Relaxed structures from a DFT study of the aqueous equilibrium [Ru(NH3)4(H2O)2]²⁺ ⇌ [Ru(NH3)4(OH)(H2O)]⁺ + H⁺

They can include metastable forms and fragments. Learned potentials proposed many of the starting structures.

A dissolved species (16 H, 4 N, 2 O and 1 Ru atoms, charge +2, singlet), relaxed in B3LYP-D4 in a continuum of water:
23
pbc="F F F"
Ru -0.07 0.043 -0.111
N -1.167 1.12 1.385
H -2.177 1.125 1.212
H -1.049 0.736 2.327
H -0.893 2.105 1.453
N -0.575 -1.786 0.812
H 0.172 -2.485 0.752
H -0.787 -1.696 1.81
H -1.4 -2.225 0.392
N 1.68 0.174 1.056
H 2.291 -0.644 0.968
H 1.497 0.273 2.06
H 2.259 0.98 0.8
N 1.007 -1.025 -1.63
H 0.384 -1.494 -2.294
H 1.614 -0.425 -2.196
H 1.617 -1.76 -1.257
O -1.875 -0.113 -1.365
O 0.398 1.942 -1.116
H -1.94 0.6 -2.021
H -2.71 -0.069 -0.87
H 0.515 2.697 -0.516
H 1.208 1.925 -1.651

A dissolved species (16 H, 4 N, 2 O and 1 Ru atoms, charge +2, singlet), relaxed in B3LYP-D4 in a continuum of water:
23
pbc="F F F"
Ru -0.058 -0.056 0.028
N -0.057 1.897 -0.766
H 0.431 2.575 -0.174
H -1.005 2.268 -0.888
H 0.388 1.964 -1.687
N 2.042 -0.022 0.19
H 2.417 -0.913 0.531
H 2.518 0.155 -0.7
H 2.392 0.692 0.837
N 0.104 -0.878 -1.947
H -0.782 -0.868 -2.462
H 0.772 -0.374 -2.539
H 0.415 -1.854 -1.95
N -0.242 0.753 2.008
H -1.136 1.228 2.158
H 0.481 1.445 2.231
H -0.179 0.043 2.745
O -2.259 -0.073 -0.109
O -0.04 -2.105 0.842
H -2.609 -0.259 -0.995
H -0.659 -2.707 0.399
H -0.261 -2.173 1.785
H -2.674 -0.737 0.465

A dissolved species (16 H, 4 N, 2 O and 1 Ru atoms, charge +2, singlet), relaxed in B3LYP-D4 in a continuum of water:
23
pbc="F F F"
Ru -0.072 0.059 -0.014
N 0.34 0.224 2.085
H -0.411 -0.16 2.667
H 0.464 1.192 2.397
H 1.191 -0.27 2.372
N 1.944 0.481 -0.457
H 2.595 0.181 0.276
H 2.276 0.036 -1.319
H 2.108 1.485 -0.581
N -0.518 -0.103 -2.107
H -0.634 0.803 -2.571
H -1.386 -0.616 -2.282
H 0.207 -0.593 -2.64
N 0.348 -2.007 0.052
H 0.811 -2.352 -0.795
H -0.495 -2.579 0.158
H 0.962 -2.273 0.829
O -0.484 2.222 -0.081
O -2.189 -0.383 0.411
H -1.043 2.508 -0.821
H -2.751 0.407 0.45
H -2.336 -0.832 1.26
H -0.926 2.57 0.711

A dissolved species with 12 outer waters (40 H, 4 N, 14 O and 1 Ru atoms, charge +2, singlet), relaxed in B3LYP-D4 in a continuum of water:
59
pbc="F F F"
Ru 0.142 -0.083 -0.383
N -0.998 0.882 1.163
H -1.974 0.576 1.153
H -0.665 0.723 2.114
H -1.012 1.898 1.047
N -0.23 -2.024 0.367
H 0.61 -2.61 0.363
H -0.577 -2.032 1.33
H -0.926 -2.534 -0.182
N 1.926 -0.007 0.738
H 2.664 -0.609 0.363
H 1.775 -0.309 1.705
H 2.333 0.929 0.792
N 1.239 -0.97 -2
H 0.638 -1.276 -2.77
H 1.918 -0.318 -2.401
H 1.776 -1.797 -1.724
O -1.752 -0.229 -1.509
O 0.565 1.941 -1.162
H -1.957 0.643 -1.93
H -2.464 -0.416 -0.855
H 0.69 2.538 -0.385
H 1.454 1.923 -1.603
O 3.771 3.059 0.294
H 4.049 2.529 1.077
H 2.855 3.328 0.526
O 1.098 3.4 1.092
H 0.672 4.24 1.317
H 1.143 2.88 1.931
O 1.496 1.897 3.384
H 1.328 2.365 4.215
H 1.11 0.995 3.504
O -3.364 -1.174 0.575
H -4.289 -0.903 0.672
H -3.397 -2.08 0.166
O 0.608 -0.72 3.579
H 0.833 -1.067 4.455
H -0.309 -1.035 3.406
O -2.893 -2.966 -5.19
H -3.779 -2.572 -5.221
H -2.409 -2.527 -5.908
O -2.008 -1.566 3.017
H -2.266 -2.435 3.357
H -2.538 -1.44 2.195
O -3.314 -3.572 -0.688
H -2.713 -3.357 -1.45
H -2.861 -4.273 -0.195
O -1.809 2.302 -2.453
H -0.889 2.327 -2.096
H -1.721 2.431 -3.409
O -1.674 -2.736 -2.692
H -2.105 -2.769 -3.575
H -1.682 -1.791 -2.422
O 3.122 1.754 -2.013
H 3.436 2.296 -2.752
H 3.47 2.2 -1.196
O 4.2 1.683 2.692
H 3.26 1.717 2.99
H 4.392 0.739 2.588

A dissolved species (15 H, 4 N, 2 O and 1 Ru atoms, charge +1, singlet), relaxed in B3LYP-D4 in a continuum of water:
22
pbc="F F F"
Ru 0.095 -0.004 -0.166
N -1.111 0.877 -1.71
H -0.881 1.859 -1.893
H -2.117 0.861 -1.519
H -0.988 0.392 -2.604
N 1.34 -0.9 1.334
H 0.824 -1.458 2.021
H 1.872 -0.217 1.881
H 2.037 -1.535 0.931
N -1.538 -1.189 0.445
H -1.731 -1.952 -0.212
H -1.405 -1.637 1.357
H -2.416 -0.664 0.524
N -0.574 1.483 1.236
H -1.534 1.337 1.566
H 0 1.529 2.084
H -0.562 2.43 0.847
O 1.869 1.004 -1.085
O 0.908 -1.304 -1.672
H 2.657 1.036 -0.52
H 1.907 0.124 -1.562
H 1.35 -2.071 -1.282

A dissolved species (15 H, 4 N, 2 O and 1 Ru atoms, charge +1, singlet), relaxed in B3LYP-D4 in a continuum of water:
22
pbc="F F F"
Ru 0.098 0.152 -0.026
N 0.168 -1.732 1.01
H 1.062 -2.218 0.895
H 0.033 -1.647 2.022
H -0.545 -2.398 0.696
N -0.75 1.105 1.7
H -0.673 2.126 1.654
H -1.747 0.91 1.839
H -0.293 0.832 2.575
N 0.978 -0.75 -1.765
H 0.413 -1.496 -2.182
H 1.124 -0.062 -2.51
H 1.897 -1.167 -1.588
N -1.822 -0.4 -0.7
H -1.863 -1.356 -1.068
H -2.156 0.202 -1.459
H -2.544 -0.355 0.026
O 0.276 2.043 -1.029
O 2.067 1.056 0.532
H -0.286 2.72 -0.625
H 1.726 1.769 -0.082
H 2.836 0.666 0.087

A dissolved species (15 H, 4 N, 2 O and 1 Ru atoms, charge +1, singlet), relaxed in B3LYP-D4 in a continuum of water:
22
pbc="F F F"
Ru 0.062 0.05 0.169
N -1.025 -1.53 -0.809
H -1.633 -1.193 -1.563
H -1.639 -2.049 -0.176
H -0.419 -2.233 -1.241
N 0.244 0.955 -1.729
H -0.652 1.067 -2.215
H 0.648 1.894 -1.675
H 0.843 0.432 -2.376
N -1.772 1.114 0.513
H -1.62 2.015 0.978
H -2.296 1.328 -0.34
H -2.423 0.601 1.115
N 1.915 -0.993 -0.127
H 2.705 -0.472 0.265
H 1.94 -1.915 0.318
H 2.149 -1.156 -1.111
O 1.158 1.488 1.329
O 0.004 -0.604 2.306
H 0.665 2.315 1.433
H 0.595 -1.342 2.524
H 0.552 0.226 2.409

A dissolved species (15 H, 4 N, 2 O and 1 Ru atoms, charge +1, singlet), relaxed in B3LYP-D4 in a continuum of water:
22
pbc="F F F"
Ru 0.076 -0.031 -0.074
N 1.273 1.721 0.262
H 2.028 1.807 -0.426
H 0.745 2.597 0.207
H 1.733 1.736 1.178
N -1.11 1.059 -1.498
H -1.161 2.066 -1.316
H -2.082 0.742 -1.562
H -0.726 0.966 -2.444
N -1.103 -1.792 -0.437
H -2.082 -1.599 -0.669
H -0.73 -2.326 -1.228
H -1.131 -2.445 0.352
N 1.289 -1.133 1.316
H 0.789 -1.876 1.815
H 1.725 -0.558 2.043
H 2.061 -1.596 0.825
O 1.365 -0.652 -1.619
O -1.302 0.604 1.57
H 1.746 0.126 -2.049
H -1.167 0.115 2.397
H -2.239 0.468 1.358

A dissolved species with 12 outer waters (39 H, 4 N, 14 O and 1 Ru atoms, charge +1, singlet), relaxed in B3LYP-D4 in a continuum of water:
58
pbc="F F F"
Ru 0.095 1.203 0.241
N 0.706 -0.215 1.716
H 1.506 -0.779 1.418
H 0.99 0.222 2.596
H -0.028 -0.885 1.962
N -0.713 2.492 1.761
H -0.046 3.206 2.066
H -1.536 2.996 1.413
H -1.011 2.007 2.612
N 0.915 -0.038 -1.315
H 0.681 -1.029 -1.216
H 0.579 0.238 -2.24
H 1.937 0.01 -1.352
N -1.795 0.257 0.057
H -1.906 -0.538 0.694
H -1.966 -0.116 -0.88
H -2.572 0.893 0.247
O -0.482 2.653 -1.276
O 2.046 2.22 0.472
H -1.211 3.181 -0.911
H 2.092 2.926 -0.216
H 2.781 1.593 0.261
O -1.744 -1.295 -3.04
H -1.679 -0.304 -3.084
H -2.657 -1.497 -3.291
O -4.057 1.959 -1.964
H -3.219 1.71 -2.435
H -4.392 1.129 -1.591
O 1.527 -3.598 -0.174
H 1.808 -4.397 -0.644
H 0.667 -3.321 -0.594
O 2.706 -2.399 3.558
H 1.91 -2.895 3.254
H 2.356 -1.577 3.934
O 3.559 -2.042 0.915
H 3.337 -2.108 1.872
H 2.852 -2.554 0.462
O -3.007 3.639 -0.031
H -3.451 3.056 -0.694
H -3.428 4.505 -0.133
O -0.929 -2.949 -1.002
H -1.326 -2.699 -0.139
H -1.227 -2.283 -1.665
O 1.69 3.978 -1.582
H 1.553 4.903 -1.333
H 0.77 3.53 -1.509
O -1.645 1.394 -3.098
H -1.112 1.937 -2.363
H -1.474 1.823 -3.948
O 3.93 0.384 -0.192
H 4.867 0.603 -0.079
H 3.806 -0.496 0.252
O -1.692 -2.446 1.65
H -2.504 -2.854 1.986
H -0.952 -2.986 2.017
O 0.608 -3.792 2.399
H 0.978 -3.845 1.481
H 0.508 -4.709 2.695
